Relaxed structures: R3m InSe(0001) on R-3m NaLuS2(0001)

2 cells of InSe(0001) on 2 of NaLuS2(0001), with [1-210] along [11-20]; the film is strained by −3.9% and −3.9% in the plane and +2.6% along its normal. The learned potential PET-MAD placed the film on the substrate, for up to three pairs of terminations. DFT then relaxed up to 6 Å on each side of the interface, with the rest of the substrate held and the rest of the film rigid, and the same atoms of each slab alone.

The interface (12 In, 6 Lu, 6 Na, 12 S and 12 Se atoms), relaxed in r2SCAN+rVV10:
48
Lattice="-1.9324 3.347 0 -5.7972 -3.347 0 0 0 57.6" pbc="T T F"
Na -3.891 -0.014 6.832
S -5.805 -1.118 8.242
S -1.93 -1.113 8.201
Lu -3.889 -2.242 9.728
Lu -1.919 1.123 9.699
S -3.853 0.009 11.196
S -0.014 -0.007 11.202
Na -5.797 -1.116 12.977
Na -1.932 -1.116 12.977
S -3.865 -2.231 14.769
S -1.932 1.116 14.769
Lu -3.865 0 16.247
Lu 0 0 16.247
S -5.797 -1.116 17.725
S -1.932 -1.116 17.725
Na -3.865 -2.231 19.516
Na -1.932 1.116 19.516
S -5.782 -3.338 21.318
S -3.87 -0.002 21.329
Lu -5.813 -1.124 22.813
Lu -1.907 -1.1 22.793
S -3.869 -2.233 24.287
S -1.918 1.125 24.27
Na -3.838 0.017 25.687
Se -5.81 -1.12 27.891
Se -1.939 -1.117 27.95
In -3.899 -2.248 29.282
In -1.917 1.127 29.293
In -3.87 -2.232 32.063
In -1.933 1.118 32.075
Se -5.799 -1.114 33.422
Se -1.934 -1.114 33.422
Se -3.87 0.005 36.586
Se -0.005 0.005 36.586
In -5.803 -1.111 37.94
In -1.938 -1.111 37.94
In -5.798 -1.115 40.717
In -1.933 -1.115 40.717
Se -3.866 0.002 42.072
Se -0.002 0.002 42.072
Se -3.87 -2.227 45.236
Se -1.938 1.12 45.236
In -3.87 0.005 46.59
In -0.005 0.005 46.59
In -3.869 -0.005 49.367
In -1.936 3.342 49.367
Se -5.801 1.111 50.722
Se -1.936 1.111 50.722

The strained slab of R3m InSe(0001) alone (12 In and 12 Se atoms), relaxed in r2SCAN+rVV10:
24
Lattice="-1.9324 3.347 0 -5.7972 -3.347 0 0 0 35.84" pbc="T T F"
Se -5.784 -1.103 6.529
Se -1.918 -1.103 6.529
In -3.852 -2.218 7.885
In -1.92 1.129 7.886
In -3.855 -2.222 10.66
In -1.924 1.124 10.661
Se -5.788 -1.107 12.011
Se -1.924 -1.107 12.011
Se -5.792 -3.335 15.176
Se -3.86 0.012 15.176
In -5.792 -1.103 16.53
In -1.927 -1.103 16.53
In -5.788 -1.107 19.306
In -1.923 -1.107 19.306
Se -5.788 -3.338 20.661
Se -3.856 0.009 20.661
Se -3.86 -2.219 23.825
Se -1.927 1.128 23.825
In -5.792 -3.335 25.179
In -3.86 0.012 25.179
In -7.723 0.002 27.956
In -3.858 0.002 27.956
Se -5.79 1.118 29.311
Se -1.925 1.118 29.311
